Relaxed surfaces of Ti2VO5 (C2/c)

Miller indices refer to the conventional cell with roughly a = 10.1 Å, b = 5.1 Å, c = 7.1 Å, beta = 110.6°. A slab's termination, or an adsorbate's site, needn't be the most stable one. Unless it was free, the lattice is the bulk crystal's, which may come from another functional.

A (10-1) slab with CH3 added as an adsorbate (CH3O60Ti24V12, net moment 1 μB), relaxed in r2SCAN+U with the first 30 atoms held:
100
Lattice="10.2377 0 0 -5.1156 10.0629 0 0 0 24.6706" pbc="T T F"
O 6.112 1.528 6.209
O 1.524 6.513 6.224
O 4.55 7.603 6.817
O 3.084 2.545 6.882
O 8.451 2.802 6.863
O -0.718 7.883 6.934
Ti 7.451 1.081 7.164
Ti 0.212 6.082 7.222
O 5.964 4.313 7.34
O -3.388 9.322 7.394
O 1.801 9.273 7.506
O 9.438 0.44 7.616
Ti 2.658 0.857 7.636
O 0.782 4.223 7.574
O -1.765 5.552 7.642
Ti 5.047 5.914 7.558
V 5.051 2.399 7.742
V 2.641 7.371 7.731
V -0.094 2.371 7.861
V -2.455 7.478 7.851
O 3.363 5.426 8.031
O 4.346 0.469 8.125
Ti 7.732 3.965 8.108
Ti 5.051 8.942 8.134
Ti 0.156 8.874 8.223
Ti 2.454 3.777 8.264
O 6.849 1.963 8.714
O 5.985 6.87 8.795
O 0.858 6.983 8.764
O 1.689 1.844 8.858
O 3.972 3.002 9.434
O -1.123 3.079 9.434
O 3.704 8.078 9.369
O -1.435 8.035 9.484
O -4.35 9.238 10.047
O 6.892 4.231 10.056
O 1.799 4.15 10.163
O 0.772 9.202 10.167
Ti 7.725 2.199 10.512
Ti -0.087 7.234 10.617
Ti 5.043 7.239 10.582
Ti 2.659 2.212 10.682
O 8.553 0.587 10.79
O -0.884 5.597 10.836
O 4.24 5.611 10.839
O 3.428 0.557 10.864
V -0.001 3.728 11.113
V 5.107 3.723 11.071
V -2.55 8.741 11.083
V 2.579 8.75 11.075
O 5.977 1.831 11.292
O -3.435 6.877 11.323
O 1.708 6.857 11.343
O 0.875 1.836 11.386
Ti 0.084 0.189 11.535
Ti 7.562 5.221 11.532
Ti 5.194 0.195 11.616
Ti 2.474 5.228 11.622
O 8.398 3.265 11.999
O 4.382 8.287 12.019
O 3.328 3.233 12.116
O -0.732 8.258 12.091
O 6.192 4.45 12.724
O -3.675 9.417 12.694
O 1.12 4.404 12.792
O 1.498 9.453 12.778
O 4.265 0.467 13.388
O 9.42 0.476 13.384
O -1.685 5.513 13.379
O 3.45 5.537 13.403
Ti 7.809 3.524 13.899
Ti 5.17 8.512 13.934
Ti 2.511 3.472 14.031
Ti 0.043 8.552 14.003
O 6.972 1.905 14.15
O 6.038 6.928 14.262
V -2.63 10.008 14.307
V 5.203 5.047 14.418
O 0.882 7.003 14.435
V 2.572 10.054 14.405
O 1.782 1.888 14.531
V 0.046 5.09 14.459
O -0.768 3.167 14.64
O 3.391 8.256 14.589
Ti 5.187 1.516 14.668
O 4.297 3.219 14.694
O -1.706 8.185 14.683
Ti -2.398 6.414 14.816
Ti -0.169 1.302 14.913
Ti 2.781 6.388 14.902
O 6.954 4.62 15.196
O -4.371 9.621 15.246
O 1.84 4.668 15.283
O 0.723 9.777 15.265
O 4.178 5.898 15.828
O 8.685 0.804 15.859
H -0.29 5.117 16.538
C -1.067 5.903 16.454
H -0.621 6.818 16.848
H -1.828 5.539 17.154

A (10-1) slab with CH3 added as an adsorbate (CH3O60Ti24V12, net moment 1 μB), relaxed in r2SCAN+U with the first 30 atoms held:
100
Lattice="10.2377 0 0 -5.1156 10.0629 0 0 0 24.6706" pbc="T T F"
O 6.112 1.528 6.209
O 1.524 6.513 6.224
O 4.55 7.603 6.817
O 3.084 2.545 6.882
O 8.451 2.802 6.863
O -0.718 7.883 6.934
Ti 7.451 1.081 7.164
Ti 0.212 6.082 7.222
O 5.964 4.313 7.34
O -3.388 9.322 7.394
O 1.801 9.273 7.506
O 9.438 0.44 7.616
Ti 2.658 0.857 7.636
O 0.782 4.223 7.574
O -1.765 5.552 7.642
Ti 5.047 5.914 7.558
V 5.051 2.399 7.742
V 2.641 7.371 7.731
V -0.094 2.371 7.861
V -2.455 7.478 7.851
O 3.363 5.426 8.031
O 4.346 0.469 8.125
Ti 7.732 3.965 8.108
Ti 5.051 8.942 8.134
Ti 0.156 8.874 8.223
Ti 2.454 3.777 8.264
O 6.849 1.963 8.714
O 5.985 6.87 8.795
O 0.858 6.983 8.764
O 1.689 1.844 8.858
O 3.976 3.001 9.431
O -1.123 3.075 9.427
O 3.712 8.082 9.369
O -1.444 8.036 9.497
O 1.793 4.154 10.146
O 6.911 4.223 10.069
O -4.338 9.235 10.063
O 0.77 9.204 10.162
Ti 7.737 2.203 10.52
Ti -0.095 7.229 10.611
Ti 5.07 7.254 10.591
Ti 2.666 2.204 10.676
O 8.569 0.589 10.791
O -0.876 5.591 10.826
O 4.256 5.62 10.834
O 3.432 0.552 10.878
V -0.02 3.71 11.094
V 5.121 3.724 11.065
V -2.557 8.747 11.118
V 2.58 8.76 11.065
O 5.976 1.829 11.293
O -3.427 6.868 11.343
O 1.707 6.864 11.338
O 0.88 1.842 11.372
Ti 0.105 0.194 11.555
Ti 5.213 0.197 11.605
Ti 2.494 5.239 11.579
Ti 7.589 5.206 11.566
O 8.379 3.236 12.03
O 4.376 8.312 12.012
O 3.342 3.241 12.086
O -0.737 8.249 12.105
O 1.131 4.383 12.719
O 6.174 4.437 12.749
O -3.667 9.453 12.751
O 1.479 9.455 12.769
O 4.258 0.517 13.395
O 9.369 0.484 13.393
O -1.695 5.461 13.37
O 3.404 5.529 13.398
Ti 7.704 3.521 13.948
Ti 5.074 8.58 13.934
Ti 2.498 3.474 13.984
Ti 0.03 8.485 14
O 5.851 6.934 14.173
O 6.805 1.931 14.281
V 0.087 4.979 14.322
V 7.619 0.023 14.416
O 1.685 1.928 14.42
V 5.139 5.024 14.403
V 2.534 0.035 14.455
O 0.801 6.925 14.482
O 4.299 3.205 14.644
O 3.321 8.253 14.594
O -0.84 3.169 14.67
Ti -2.602 6.514 14.654
O -1.692 8.198 14.724
Ti 4.992 1.408 14.811
Ti -0.218 1.327 14.923
Ti 2.753 6.369 14.915
O 6.952 4.706 15.225
O -4.396 9.644 15.245
O 0.734 9.705 15.247
O 1.827 4.636 15.273
O 4.136 5.871 15.848
O 8.641 0.811 15.864
C 3.655 0.938 16.449
H 2.99 0.057 16.537
H 3.094 1.814 16.773
H 4.414 0.706 17.207

A (10-1) slab with CH3 added as an adsorbate (CH3O60Ti24V12, net moment 1 μB), relaxed in r2SCAN+U with the first 30 atoms held:
100
Lattice="10.2377 0 0 -5.1156 10.0629 0 0 0 24.6706" pbc="T T F"
O 6.112 1.528 6.209
O 1.524 6.513 6.224
O 4.55 7.603 6.817
O 3.084 2.545 6.882
O 8.451 2.802 6.863
O -0.718 7.883 6.934
Ti 7.451 1.081 7.164
Ti 0.212 6.082 7.222
O 5.964 4.313 7.34
O -3.388 9.322 7.394
O 1.801 9.273 7.506
O 9.438 0.44 7.616
Ti 2.658 0.857 7.636
O 0.782 4.223 7.574
O -1.765 5.552 7.642
Ti 5.047 5.914 7.558
V 5.051 2.399 7.742
V 2.641 7.371 7.731
V -0.094 2.371 7.861
V -2.455 7.478 7.851
O 3.363 5.426 8.031
O 4.346 0.469 8.125
Ti 7.732 3.965 8.108
Ti 5.051 8.942 8.134
Ti 0.156 8.874 8.223
Ti 2.454 3.777 8.264
O 6.849 1.963 8.714
O 5.985 6.87 8.795
O 0.858 6.983 8.764
O 1.689 1.844 8.858
O 3.975 3.004 9.436
O -1.118 3.083 9.43
O 3.704 8.076 9.374
O -1.431 8.039 9.487
O 6.888 4.233 10.044
O -4.351 9.241 10.046
O 1.812 4.146 10.177
O 0.788 9.201 10.15
Ti 7.739 2.209 10.514
Ti -0.086 7.222 10.614
Ti 5.042 7.235 10.587
Ti 2.659 2.234 10.693
O 8.549 0.586 10.784
O -0.877 5.596 10.837
O 3.43 0.561 10.852
O 4.24 5.615 10.865
V 0.006 3.725 11.111
V 5.108 3.724 11.071
V -2.556 8.747 11.084
V 2.579 8.752 11.086
O 5.973 1.829 11.274
O -3.436 6.882 11.325
O 0.875 1.837 11.383
O 1.697 6.864 11.355
Ti 0.08 0.192 11.529
Ti 7.555 5.217 11.519
Ti 5.197 0.191 11.551
Ti 2.469 5.236 11.666
O 8.415 3.272 11.985
O 4.382 8.291 12.021
O 3.337 3.233 12.139
O -0.736 8.28 12.092
O 6.236 4.418 12.711
O -3.679 9.437 12.696
O 1.096 4.395 12.801
O 1.457 9.466 12.787
O 9.388 0.486 13.37
O 4.251 0.586 13.352
O -1.704 5.527 13.382
O 3.389 5.507 13.435
Ti 7.769 3.599 13.893
Ti 5.147 8.528 13.938
Ti 0.007 8.54 13.992
O 6.885 1.906 14.05
Ti 2.494 3.503 14.063
V 2.461 0.008 14.307
O 6.002 6.96 14.275
V 5.17 5.049 14.415
V 2.545 10.055 14.4
O 1.722 1.917 14.52
V 0.023 5.102 14.465
O 0.841 7.033 14.458
Ti 5.201 1.511 14.586
O -0.8 3.181 14.625
O 3.361 8.282 14.587
O -1.731 8.228 14.655
O 4.276 3.102 14.805
Ti -2.446 6.42 14.824
Ti -0.216 1.337 14.886
Ti 2.787 6.395 14.972
O 7.011 4.644 15.234
O -4.392 9.663 15.236
O 1.802 4.662 15.31
O 0.626 9.87 15.291
O 8.611 0.84 15.828
O 4.092 5.943 15.962
C -1.083 5.983 16.455
H -0.355 5.153 16.55
H -0.579 6.888 16.796
H -1.842 5.692 17.189

A (10-1) slab with CH3 added as an adsorbate (CH3O60Ti24V12, net moment 1 μB), relaxed in r2SCAN+U with the first 30 atoms held:
100
Lattice="10.2377 0 0 -5.1156 10.0629 0 0 0 24.6706" pbc="T T F"
O 6.112 1.528 6.209
O 1.524 6.513 6.224
O 4.55 7.603 6.817
O 3.084 2.545 6.882
O 8.451 2.802 6.863
O -0.718 7.883 6.934
Ti 7.451 1.081 7.164
Ti 0.212 6.082 7.222
O 5.964 4.313 7.34
O -3.388 9.322 7.394
O 1.801 9.273 7.506
O 9.438 0.44 7.616
Ti 2.658 0.857 7.636
O 0.782 4.223 7.574
O -1.765 5.552 7.642
Ti 5.047 5.914 7.558
V 5.051 2.399 7.742
V 2.641 7.371 7.731
V -0.094 2.371 7.861
V -2.455 7.478 7.851
O 3.363 5.426 8.031
O 4.346 0.469 8.125
Ti 7.732 3.965 8.108
Ti 5.051 8.942 8.134
Ti 0.156 8.874 8.223
Ti 2.454 3.777 8.264
O 6.849 1.963 8.714
O 5.985 6.87 8.795
O 0.858 6.983 8.764
O 1.689 1.844 8.858
O 3.977 3.001 9.435
O -1.12 3.076 9.436
O 3.701 8.074 9.371
O -1.431 8.032 9.471
O 6.897 4.224 10.059
O -4.368 9.239 10.057
O 1.804 4.146 10.167
O 0.772 9.201 10.164
Ti 7.715 2.225 10.52
Ti -0.091 7.234 10.623
Ti 5.046 7.243 10.582
Ti 2.658 2.212 10.677
O 8.543 0.59 10.79
O -0.877 5.59 10.832
O 4.242 5.615 10.85
O 3.423 0.555 10.86
V 0.005 3.721 11.115
V 5.112 3.725 11.075
V -2.545 8.737 11.051
V 2.572 8.744 11.077
O 5.976 1.83 11.302
O -3.429 6.879 11.312
O 1.703 6.853 11.349
O 0.875 1.825 11.394
Ti 0.029 0.205 11.542
Ti 7.571 5.225 11.537
Ti 5.193 0.19 11.612
Ti 2.475 5.228 11.632
O 8.406 3.272 12.001
O 4.377 8.287 12.025
O 3.337 3.225 12.114
O -0.749 8.256 12.081
O 6.212 4.465 12.727
O -3.639 9.412 12.677
O 1.133 4.381 12.798
O 1.454 9.424 12.769
O 9.441 0.445 13.39
O 4.258 0.486 13.395
O 3.427 5.516 13.418
O -1.659 5.554 13.374
Ti 7.847 3.548 13.923
Ti 2.539 3.449 14.029
Ti 5.074 8.501 13.952
Ti 0.11 8.575 14.012
V -2.64 9.969 14.143
O 6.983 1.973 14.192
O 6.016 6.931 14.229
V 7.673 0.034 14.421
V 5.205 5.052 14.398
O 1.922 1.77 14.532
V 0.064 5.094 14.458
O 0.885 7.001 14.469
O -0.709 3.167 14.619
Ti 5.224 1.518 14.707
O 4.322 3.242 14.676
O 3.396 8.189 14.656
O -1.748 8.302 14.658
Ti -2.416 6.444 14.788
Ti 2.791 6.355 14.948
Ti -0.149 1.293 14.955
O 6.993 4.687 15.201
O -4.309 9.587 15.183
O 1.844 4.606 15.289
O 0.671 9.798 15.314
O 4.195 5.852 15.856
O 8.808 0.835 15.966
C -1.086 5.996 16.438
H -0.335 5.184 16.521
H -0.6 6.904 16.795
H -1.836 5.674 17.167

A (10-1) slab with CH3 added as an adsorbate (CH3O60Ti24V12, net moment 1 μB), relaxed in r2SCAN+U with the first 30 atoms held:
100
Lattice="10.2377 0 0 -5.1156 10.0629 0 0 0 24.6706" pbc="T T F"
O 6.112 1.528 6.209
O 1.524 6.513 6.224
O 4.55 7.603 6.817
O 3.084 2.545 6.882
O 8.451 2.802 6.863
O -0.718 7.883 6.934
Ti 7.451 1.081 7.164
Ti 0.212 6.082 7.222
O 5.964 4.313 7.34
O -3.388 9.322 7.394
O 1.801 9.273 7.506
O 9.438 0.44 7.616
Ti 2.658 0.857 7.636
O 0.782 4.223 7.574
O -1.765 5.552 7.642
Ti 5.047 5.914 7.558
V 5.051 2.399 7.742
V 2.641 7.371 7.731
V -0.094 2.371 7.861
V -2.455 7.478 7.851
O 3.363 5.426 8.031
O 4.346 0.469 8.125
Ti 7.732 3.965 8.108
Ti 5.051 8.942 8.134
Ti 0.156 8.874 8.223
Ti 2.454 3.777 8.264
O 6.849 1.963 8.714
O 5.985 6.87 8.795
O 0.858 6.983 8.764
O 1.689 1.844 8.858
O 3.971 3.005 9.435
O -1.12 3.081 9.435
O 3.701 8.077 9.372
O -1.43 8.039 9.483
O 6.886 4.237 10.047
O -4.363 9.236 10.057
O 0.795 9.198 10.142
O 1.807 4.154 10.175
Ti 7.737 2.196 10.511
Ti -0.09 7.224 10.616
Ti 5.043 7.255 10.589
Ti 2.654 2.223 10.692
O 3.425 0.558 10.842
O 8.545 0.586 10.808
O -0.886 5.597 10.835
O 4.24 5.619 10.85
V 0.002 3.73 11.118
V 5.105 3.729 11.067
V -2.557 8.747 11.078
V 2.582 8.743 11.085
O 5.974 1.834 11.269
O -3.432 6.886 11.322
O 0.875 1.842 11.392
O 1.702 6.852 11.355
Ti 5.2 0.19 11.542
Ti 7.546 5.223 11.52
Ti 0.088 0.191 11.573
Ti 2.487 5.229 11.639
O 8.396 3.278 11.993
O 4.379 8.282 12.035
O 3.338 3.234 12.129
O -0.737 8.28 12.08
O 6.185 4.464 12.72
O -3.661 9.432 12.691
O 1.13 4.404 12.806
O 1.442 9.437 12.758
O 4.282 0.605 13.334
O 9.418 0.446 13.408
O -1.687 5.526 13.373
O 3.464 5.507 13.442
Ti 7.843 3.584 13.894
Ti 5.128 8.53 13.972
Ti 0.099 8.56 13.975
O 6.906 1.953 14.061
Ti 2.51 3.485 14.057
O 6.026 6.938 14.284
V -2.617 10.058 14.292
V 7.637 0.026 14.414
V 5.228 5.037 14.447
O 1.784 1.909 14.543
V 0.049 5.108 14.455
O 0.896 7.022 14.456
Ti 5.229 1.518 14.582
O -0.765 3.189 14.625
O -1.694 8.223 14.624
O 3.415 8.208 14.656
O 4.316 3.147 14.772
Ti -2.404 6.488 14.782
Ti 2.81 6.381 14.948
Ti -0.187 1.303 14.957
O 6.971 4.639 15.196
O -4.336 9.626 15.248
O 1.827 4.669 15.307
O 0.588 9.891 15.317
O 8.722 0.883 15.941
O 4.195 5.838 15.86
C -1.114 5.973 16.441
H -0.405 5.127 16.53
H -0.602 6.861 16.812
H -1.898 5.676 17.145

A (10-1) slab with CH3 added as an adsorbate (CH3O60Ti24V12, net moment 1 μB), relaxed in r2SCAN+U with the first 30 atoms held:
100
Lattice="10.2377 0 0 -5.1156 10.0629 0 0 0 24.6706" pbc="T T F"
O 6.112 1.528 6.209
O 1.524 6.513 6.224
O 4.55 7.603 6.817
O 3.084 2.545 6.882
O 8.451 2.802 6.863
O -0.718 7.883 6.934
Ti 7.451 1.081 7.164
Ti 0.212 6.082 7.222
O 5.964 4.313 7.34
O -3.388 9.322 7.394
O 1.801 9.273 7.506
O 9.438 0.44 7.616
Ti 2.658 0.857 7.636
O 0.782 4.223 7.574
O -1.765 5.552 7.642
Ti 5.047 5.914 7.558
V 5.051 2.399 7.742
V 2.641 7.371 7.731
V -0.094 2.371 7.861
V -2.455 7.478 7.851
O 3.363 5.426 8.031
O 4.346 0.469 8.125
Ti 7.732 3.965 8.108
Ti 5.051 8.942 8.134
Ti 0.156 8.874 8.223
Ti 2.454 3.777 8.264
O 6.849 1.963 8.714
O 5.985 6.87 8.795
O 0.858 6.983 8.764
O 1.689 1.844 8.858
O 3.978 3.004 9.435
O -1.129 3.074 9.429
O 3.707 8.082 9.37
O -1.445 8.04 9.492
O 6.89 4.223 10.043
O 1.794 4.157 10.146
O -4.343 9.234 10.06
O 0.764 9.202 10.165
Ti 7.739 2.186 10.521
Ti -0.103 7.242 10.619
Ti 5.062 7.268 10.592
Ti 2.665 2.206 10.676
O 8.563 0.589 10.807
O -0.883 5.587 10.8
O 4.259 5.624 10.841
O 3.425 0.554 10.878
V -0.021 3.715 11.092
V 5.121 3.726 11.079
V -2.562 8.748 11.107
V 2.572 8.758 11.071
O 5.983 1.828 11.306
O -3.42 6.867 11.324
O 1.698 6.864 11.337
O 0.879 1.854 11.368
Ti 7.584 5.197 11.498
Ti 0.124 0.198 11.573
Ti 5.21 0.191 11.611
Ti 2.495 5.246 11.578
O 8.374 3.264 12.029
O 4.369 8.318 12.01
O 3.34 3.244 12.085
O -0.764 8.249 12.109
O 1.127 4.394 12.717
O -3.65 9.46 12.737
O 6.213 4.452 12.762
O 1.439 9.418 12.768
O -1.682 5.59 13.317
O 4.259 0.514 13.406
O 9.409 0.472 13.402
O 3.397 5.531 13.394
Ti 7.71 3.54 13.947
Ti 5.011 8.65 13.945
Ti 2.498 3.477 13.984
O 5.896 6.943 14.035
Ti 0.08 8.519 14.013
O 6.799 2.02 14.347
V 0.096 5.045 14.308
V 2.53 0.011 14.446
V 7.629 0.079 14.422
O 1.726 1.924 14.435
V 5.135 5.027 14.392
Ti -2.646 6.544 14.521
O 0.837 6.954 14.503
O -0.823 3.221 14.616
O 4.307 3.235 14.632
O 3.335 8.212 14.637
Ti 4.995 1.399 14.824
O -1.715 8.126 14.775
Ti 2.782 6.374 14.927
Ti -0.21 1.363 14.966
O -4.38 9.624 15.246
O 1.824 4.646 15.273
O 7.06 4.854 15.251
O 0.692 9.732 15.286
O 4.204 5.871 15.839
O 8.749 0.898 15.981
C 3.623 0.953 16.43
H 2.981 0.051 16.499
H 3.024 1.808 16.74
H 4.376 0.735 17.196

A (10-1) slab with CH3 added as an adsorbate (CH3O60Ti24V12, net moment 1 μB), relaxed in r2SCAN+U with the first 30 atoms held:
100
Lattice="10.2377 0 0 -5.1156 10.0629 0 0 0 24.6706" pbc="T T F"
O 6.112 1.528 6.209
O 1.524 6.513 6.224
O 4.55 7.603 6.817
O 3.084 2.545 6.882
O 8.451 2.802 6.863
O -0.718 7.883 6.934
Ti 7.451 1.081 7.164
Ti 0.212 6.082 7.222
O 5.964 4.313 7.34
O -3.388 9.322 7.394
O 1.801 9.273 7.506
O 9.438 0.44 7.616
Ti 2.658 0.857 7.636
O 0.782 4.223 7.574
O -1.765 5.552 7.642
Ti 5.047 5.914 7.558
V 5.051 2.399 7.742
V 2.641 7.371 7.731
V -0.094 2.371 7.861
V -2.455 7.478 7.851
O 3.363 5.426 8.031
O 4.346 0.469 8.125
Ti 7.732 3.965 8.108
Ti 5.051 8.942 8.134
Ti 0.156 8.874 8.223
Ti 2.454 3.777 8.264
O 6.849 1.963 8.714
O 5.985 6.87 8.795
O 0.858 6.983 8.764
O 1.689 1.844 8.858
O 3.98 3.001 9.435
O -1.126 3.078 9.425
O 3.711 8.08 9.371
O -1.442 8.038 9.497
O 6.892 4.221 10.041
O -4.334 9.238 10.055
O 1.803 4.153 10.153
O 0.761 9.205 10.174
Ti 7.742 2.194 10.519
Ti -0.092 7.238 10.617
Ti 5.061 7.249 10.59
Ti 2.665 2.216 10.68
O 8.569 0.588 10.786
O -0.871 5.589 10.802
O 3.432 0.558 10.888
O 4.262 5.617 10.852
V -0.015 3.712 11.088
V 5.12 3.717 11.075
V -2.558 8.75 11.115
V 2.574 8.763 11.07
O 5.982 1.824 11.302
O -3.424 6.866 11.323
O 1.704 6.867 11.344
O 0.876 1.847 11.367
Ti 0.116 0.193 11.542
Ti 7.588 5.198 11.499
Ti 5.204 0.197 11.621
Ti 2.492 5.244 11.611
O 8.387 3.257 12.019
O 4.374 8.319 12.003
O 3.341 3.237 12.096
O -0.746 8.25 12.12
O 1.117 4.384 12.717
O 6.24 4.411 12.736
O -3.668 9.471 12.747
O 1.471 9.458 12.786
O -1.707 5.59 13.319
O 4.242 0.494 13.427
O 9.364 0.486 13.385
O 3.383 5.51 13.412
Ti 7.628 3.53 13.927
Ti 5.03 8.63 13.933
Ti 2.505 3.48 14.007
Ti 0.022 8.494 14.021
O 5.903 6.97 14.057
O 6.774 1.945 14.311
V 0.067 5.016 14.303
V 7.609 0.041 14.43
O 1.687 1.918 14.437
V 5.163 5.053 14.402
V 2.511 0.008 14.469
O 0.787 6.943 14.495
O -0.858 3.194 14.597
Ti -2.655 6.516 14.56
O 3.31 8.277 14.592
O 4.272 3.168 14.676
Ti 4.943 1.409 14.847
O -1.726 8.134 14.795
Ti -0.227 1.386 14.894
Ti 2.758 6.367 14.953
O -4.422 9.65 15.241
O 1.792 4.633 15.273
O 7.095 4.831 15.286
O 0.73 9.699 15.267
O 8.644 0.852 15.852
O 4.097 5.954 15.923
H 2.782 0.151 16.529
C 3.591 0.909 16.466
H 3.145 1.837 16.827
H 4.315 0.54 17.198

A (10-1) slab with CH3 added as an adsorbate (CH3O60Ti24V12, net moment 1 μB), relaxed in r2SCAN+U with the first 30 atoms held:
100
Lattice="10.2377 0 0 -5.1156 10.0629 0 0 0 24.6706" pbc="T T F"
O 6.112 1.528 6.209
O 1.524 6.513 6.224
O 4.55 7.603 6.817
O 3.084 2.545 6.882
O 8.451 2.802 6.863
O -0.718 7.883 6.934
Ti 7.451 1.081 7.164
Ti 0.212 6.082 7.222
O 5.964 4.313 7.34
O -3.388 9.322 7.394
O 1.801 9.273 7.506
O 9.438 0.44 7.616
Ti 2.658 0.857 7.636
O 0.782 4.223 7.574
O -1.765 5.552 7.642
Ti 5.047 5.914 7.558
V 5.051 2.399 7.742
V 2.641 7.371 7.731
V -0.094 2.371 7.861
V -2.455 7.478 7.851
O 3.363 5.426 8.031
O 4.346 0.469 8.125
Ti 7.732 3.965 8.108
Ti 5.051 8.942 8.134
Ti 0.156 8.874 8.223
Ti 2.454 3.777 8.264
O 6.849 1.963 8.714
O 5.985 6.87 8.795
O 0.858 6.983 8.764
O 1.689 1.844 8.858
O 3.972 3.003 9.434
O -1.123 3.079 9.434
O 3.705 8.078 9.369
O -1.435 8.034 9.484
O -4.351 9.238 10.047
O 6.892 4.231 10.056
O 1.799 4.15 10.163
O 0.772 9.201 10.166
Ti 7.724 2.201 10.513
Ti -0.087 7.234 10.617
Ti 5.043 7.24 10.582
Ti 2.659 2.212 10.682
O 8.552 0.588 10.791
O -0.885 5.597 10.835
O 4.239 5.612 10.838
O 3.427 0.557 10.864
V -0.001 3.727 11.113
V 5.106 3.724 11.07
V -2.55 8.741 11.082
V 2.579 8.751 11.075
O 5.976 1.832 11.292
O -3.435 6.877 11.322
O 1.707 6.858 11.343
O 0.875 1.836 11.386
Ti 0.083 0.189 11.534
Ti 7.563 5.22 11.531
Ti 5.195 0.195 11.615
Ti 2.473 5.229 11.62
O 8.397 3.267 12
O 4.381 8.288 12.018
O 3.328 3.235 12.114
O -0.733 8.258 12.091
O 6.192 4.452 12.724
O -3.676 9.417 12.693
O 1.119 4.402 12.794
O 1.498 9.456 12.777
O 4.263 0.468 13.386
O 9.42 0.474 13.385
O -1.681 5.513 13.379
O 3.443 5.54 13.4
Ti 7.809 3.526 13.903
Ti 5.167 8.512 13.933
Ti 2.507 3.475 14.03
Ti 0.04 8.551 14.004
O 6.971 1.906 14.153
O 6.033 6.924 14.255
V -2.63 10.007 14.306
V 5.197 5.044 14.41
O 0.882 7.005 14.439
V 2.57 10.056 14.406
O 1.785 1.886 14.531
V 0.047 5.091 14.461
O -0.765 3.168 14.639
O 3.39 8.256 14.59
Ti 5.185 1.518 14.662
O 4.303 3.227 14.687
O -1.706 8.184 14.68
Ti -2.404 6.409 14.814
Ti -0.168 1.303 14.913
Ti 2.784 6.389 14.903
O 6.958 4.621 15.197
O -4.37 9.62 15.244
O 1.842 4.669 15.284
O 0.724 9.779 15.262
O 4.181 5.901 15.829
O 8.687 0.805 15.859
H -0.303 5.118 16.54
C -1.071 5.911 16.455
H -0.614 6.826 16.831
H -1.829 5.563 17.164

A (10-1) slab with CH3 added as an adsorbate (CH3O60Ti24V12, net moment 1 μB), relaxed in r2SCAN+U with the first 30 atoms held:
100
Lattice="10.2377 0 0 -5.1156 10.0629 0 0 0 24.6706" pbc="T T F"
O 6.112 1.528 6.209
O 1.524 6.513 6.224
O 4.55 7.603 6.817
O 3.084 2.545 6.882
O 8.451 2.802 6.863
O -0.718 7.883 6.934
Ti 7.451 1.081 7.164
Ti 0.212 6.082 7.222
O 5.964 4.313 7.34
O -3.388 9.322 7.394
O 1.801 9.273 7.506
O 9.438 0.44 7.616
Ti 2.658 0.857 7.636
O 0.782 4.223 7.574
O -1.765 5.552 7.642
Ti 5.047 5.914 7.558
V 5.051 2.399 7.742
V 2.641 7.371 7.731
V -0.094 2.371 7.861
V -2.455 7.478 7.851
O 3.363 5.426 8.031
O 4.346 0.469 8.125
Ti 7.732 3.965 8.108
Ti 5.051 8.942 8.134
Ti 0.156 8.874 8.223
Ti 2.454 3.777 8.264
O 6.849 1.963 8.714
O 5.985 6.87 8.795
O 0.858 6.983 8.764
O 1.689 1.844 8.858
O 3.976 3.002 9.431
O -1.123 3.075 9.427
O 3.713 8.081 9.369
O -1.443 8.035 9.496
O 1.792 4.154 10.146
O 6.912 4.224 10.069
O -4.338 9.234 10.063
O 0.771 9.205 10.161
Ti 7.737 2.203 10.52
Ti -0.094 7.229 10.611
Ti 5.07 7.253 10.592
Ti 2.666 2.203 10.675
O 8.569 0.59 10.79
O -0.875 5.591 10.829
O 4.255 5.62 10.836
O 3.433 0.552 10.878
V -0.021 3.709 11.095
V 5.122 3.725 11.067
V -2.558 8.747 11.118
V 2.581 8.76 11.063
O 5.975 1.829 11.292
O -3.428 6.867 11.343
O 1.707 6.864 11.337
O 0.88 1.841 11.37
Ti 0.105 0.193 11.553
Ti 5.215 0.196 11.604
Ti 2.493 5.239 11.578
Ti 7.588 5.205 11.568
O 8.378 3.236 12.03
O 4.375 8.312 12.011
O 3.341 3.241 12.085
O -0.736 8.251 12.104
O 1.131 4.382 12.719
O 6.176 4.437 12.751
O -3.669 9.454 12.751
O 1.482 9.456 12.766
O 4.258 0.519 13.396
O 9.365 0.484 13.394
O -1.694 5.462 13.372
O 3.4 5.528 13.397
Ti 5.07 8.579 13.934
Ti 2.497 3.473 13.983
Ti 7.699 3.521 13.951
Ti 0.026 8.482 13.998
O 5.85 6.935 14.171
O 6.799 1.932 14.287
V 0.086 4.977 14.321
V 7.617 0.023 14.417
O 1.682 1.928 14.419
V 5.134 5.024 14.408
V 2.529 0.036 14.451
O 0.801 6.924 14.479
O 4.299 3.202 14.642
O 3.321 8.251 14.598
O -0.842 3.169 14.668
Ti -2.603 6.518 14.651
O -1.692 8.202 14.725
Ti 4.988 1.404 14.811
Ti -0.218 1.326 14.922
Ti 2.746 6.367 14.914
O 6.954 4.708 15.227
O -4.399 9.646 15.245
O 0.737 9.703 15.241
O 1.827 4.636 15.274
O 4.132 5.872 15.848
O 8.639 0.813 15.861
C 3.64 0.934 16.443
H 2.863 0.147 16.526
H 3.184 1.856 16.804
H 4.379 0.582 17.17
